Relaxed structures from a DFT study of these cases:
- Zn in place of one Al atom in the top plane of the Al/Rh-terminated RhAl(110) surface
- Zn in place of one Al atom 2.2 Å below the Al/Rh-terminated RhAl(110) surface
- Zn in place of one Al atom 4.3 Å below the Al/Rh-terminated RhAl(110) surface

They can include metastable forms, forms that only their symmetry keeps from distorting, and reference structures, such as a clean host or a free molecule. Many lattices were held, and may come from another functional. Learned potentials proposed many of the starting structures, and made any amorphous part.

A slab (35 Al, 36 Rh and 1 Zn atoms), relaxed in rev-vdW-DF2 with the first 24 atoms held:
72
Lattice="8.9631 0 0 -2.9877 8.4505 0 0 0 24.1" pbc="T T F"
Rh 4.482 0 5.5
Al 1.992 0.704 5.5
Rh -0.498 1.408 5.5
Al 5.975 2.113 5.5
Rh 3.486 2.817 5.5
Al 0.996 3.521 5.5
Rh -1.494 4.225 5.5
Al 4.979 4.929 5.5
Rh 2.49 5.634 5.5
Al 0 6.338 5.5
Rh -2.49 7.042 5.5
Al 3.984 7.746 5.5
Al 0 0 7.613
Rh 6.473 0.704 7.613
Al 3.984 1.408 7.613
Rh 1.494 2.113 7.613
Al -0.996 2.817 7.613
Rh 5.477 3.521 7.613
Al 2.988 4.225 7.613
Rh 0.498 4.929 7.613
Al -1.992 5.634 7.613
Rh 4.482 6.338 7.613
Al 1.992 7.042 7.613
Rh -0.498 7.746 7.613
Rh 4.482 0 9.719
Al 1.992 0.704 9.713
Rh -0.498 1.408 9.716
Al 5.975 2.113 9.713
Rh 3.485 2.817 9.719
Al 0.997 3.521 9.714
Rh -1.493 4.226 9.716
Al 4.979 4.929 9.714
Rh 2.49 5.634 9.722
Al 0.001 6.339 9.714
Rh -2.49 7.042 9.716
Al 3.982 7.746 9.714
Rh 6.476 0.707 11.816
Al 3.984 1.409 11.845
Rh 1.492 2.11 11.816
Al -0.995 2.818 11.837
Rh 5.481 3.521 11.815
Rh 0.5 4.93 11.817
Al -1.992 5.634 11.837
Rh 4.48 6.337 11.817
Rh -0.501 7.747 11.815
Al 5.975 8.45 11.837
Al 2.991 4.219 11.85
Al 1.989 7.048 11.85
Rh 4.481 0 13.899
Rh -0.498 1.409 13.888
Rh 3.486 2.817 13.899
Rh -1.489 4.227 13.892
Rh 2.49 5.634 13.901
Rh 6.469 7.041 13.893
Al 1.999 0.706 13.975
Al 5.969 2.111 13.975
Al 0.998 3.522 13.964
Al 4.98 4.929 13.965
Al 0.001 6.338 13.965
Al 3.982 7.746 13.964
Rh 6.507 0.704 15.955
Rh 1.461 2.114 15.955
Rh 5.506 3.545 15.955
Rh 0.507 4.934 15.964
Rh 4.473 6.334 15.964
Rh -0.526 7.723 15.955
Al -0.987 2.823 16.132
Al 2.994 4.208 16.131
Al -1.991 5.634 16.137
Al 1.986 7.06 16.131
Al 5.967 8.445 16.132
Zn 3.984 1.409 16.256

A slab (35 Al, 36 Rh and 1 Zn atoms), relaxed in rev-vdW-DF2 with the first 24 atoms held:
72
Lattice="8.9631 0 0 -2.9877 8.4505 0 0 0 24.1" pbc="T T F"
Rh 4.482 0 5.5
Al 1.992 0.704 5.5
Rh -0.498 1.408 5.5
Al 5.975 2.113 5.5
Rh 3.486 2.817 5.5
Al 0.996 3.521 5.5
Rh -1.494 4.225 5.5
Al 4.979 4.929 5.5
Rh 2.49 5.634 5.5
Al 0 6.338 5.5
Rh -2.49 7.042 5.5
Al 3.984 7.746 5.5
Al 0 0 7.613
Rh 6.473 0.704 7.613
Al 3.984 1.408 7.613
Rh 1.494 2.113 7.613
Al -0.996 2.817 7.613
Rh 5.477 3.521 7.613
Al 2.988 4.225 7.613
Rh 0.498 4.929 7.613
Al -1.992 5.634 7.613
Rh 4.482 6.338 7.613
Al 1.992 7.042 7.613
Rh -0.498 7.746 7.613
Rh 4.486 0 9.715
Al 1.992 0.703 9.715
Rh -0.498 1.408 9.717
Al 5.976 2.113 9.714
Rh 3.486 2.817 9.717
Al 0.996 3.522 9.715
Rh 7.465 4.225 9.715
Al 4.98 4.93 9.715
Rh 2.493 5.636 9.715
Al 0 6.338 9.715
Rh 6.471 7.04 9.715
Al 3.983 7.746 9.715
Al 0 0 11.84
Rh 6.476 0.704 11.816
Al 3.985 1.409 11.84
Rh 1.494 2.113 11.819
Al -0.996 2.816 11.84
Rh 5.476 3.521 11.816
Al 2.988 4.225 11.84
Rh 0.503 4.915 11.798
Rh 4.482 6.338 11.813
Rh -0.502 7.761 11.798
Al -1.982 5.637 11.852
Al 1.983 7.039 11.852
Rh 4.494 0.019 13.901
Rh -0.496 1.409 13.901
Rh 3.484 2.816 13.901
Rh 7.457 4.206 13.901
Rh 2.51 5.626 13.901
Zn 0 6.338 13.938
Rh 6.454 7.05 13.901
Al 1.997 0.694 13.966
Al 5.976 2.112 13.971
Al 0.992 3.531 13.967
Al 4.976 4.93 13.97
Al 3.988 7.746 13.97
Rh 6.48 0.705 15.971
Rh 1.495 2.113 15.965
Rh 5.472 3.52 15.971
Rh 0.504 4.912 15.974
Rh 4.482 6.338 15.975
Rh -0.503 7.764 15.974
Al 0.004 0.001 16.146
Al 3.984 1.407 16.144
Al -0.994 2.819 16.144
Al 2.985 4.225 16.146
Al -1.981 5.636 16.117
Al 1.983 7.04 16.117

A slab (35 Al, 36 Rh and 1 Zn atoms), relaxed in rev-vdW-DF2 with the first 24 atoms held:
72
Lattice="8.9631 0 0 -2.9877 8.4505 0 0 0 24.1" pbc="T T F"
Rh 4.482 0 5.5
Al 1.992 0.704 5.5
Rh -0.498 1.408 5.5
Al 5.975 2.113 5.5
Rh 3.486 2.817 5.5
Al 0.996 3.521 5.5
Rh -1.494 4.225 5.5
Al 4.979 4.929 5.5
Rh 2.49 5.634 5.5
Al 0 6.338 5.5
Rh -2.49 7.042 5.5
Al 3.984 7.746 5.5
Al 0 0 7.613
Rh 6.473 0.704 7.613
Al 3.984 1.408 7.613
Rh 1.494 2.113 7.613
Al -0.996 2.817 7.613
Rh 5.477 3.521 7.613
Al 2.988 4.225 7.613
Rh 0.498 4.929 7.613
Al -1.992 5.634 7.613
Rh 4.482 6.338 7.613
Al 1.992 7.042 7.613
Rh -0.498 7.746 7.613
Rh 4.482 0 9.72
Al 1.992 0.704 9.716
Rh 8.463 1.409 9.713
Al 5.974 2.113 9.716
Rh 3.49 2.803 9.697
Al 1.005 3.525 9.727
Rh -1.494 4.225 9.71
Al 4.97 4.925 9.727
Rh 2.486 5.647 9.697
Al 0.001 6.337 9.716
Rh -2.487 7.042 9.713
Al 3.984 7.746 9.716
Al 0 0 11.84
Rh 6.471 0.703 11.819
Al 3.978 1.424 11.839
Rh 1.477 2.093 11.82
Al 7.964 2.818 11.841
Rh 5.501 3.516 11.821
Zn 2.988 4.225 11.83
Rh 0.475 4.935 11.821
Al -1.988 5.633 11.841
Rh 4.499 6.357 11.82
Al 1.998 7.027 11.839
Rh -0.495 7.747 11.819
Rh 4.482 0 13.895
Rh 8.461 1.408 13.905
Rh 3.49 2.802 13.92
Rh -1.493 4.225 13.91
Rh 2.486 5.648 13.92
Rh -2.485 7.042 13.905
Al 1.991 0.705 13.966
Al 5.974 2.114 13.968
Al 1.006 3.525 13.959
Al 4.97 4.926 13.959
Al 0.002 6.337 13.968
Al 3.985 7.746 13.966
Rh 6.472 0.703 15.965
Rh 1.487 2.112 15.967
Rh 5.481 3.525 15.968
Rh 0.496 4.926 15.968
Rh 4.49 6.339 15.966
Rh -0.496 7.748 15.965
Al 0.001 0 16.141
Al 3.982 1.412 16.127
Al 7.966 2.816 16.141
Al 2.988 4.225 16.136
Al -1.99 5.634 16.141
Al 1.994 7.038 16.127
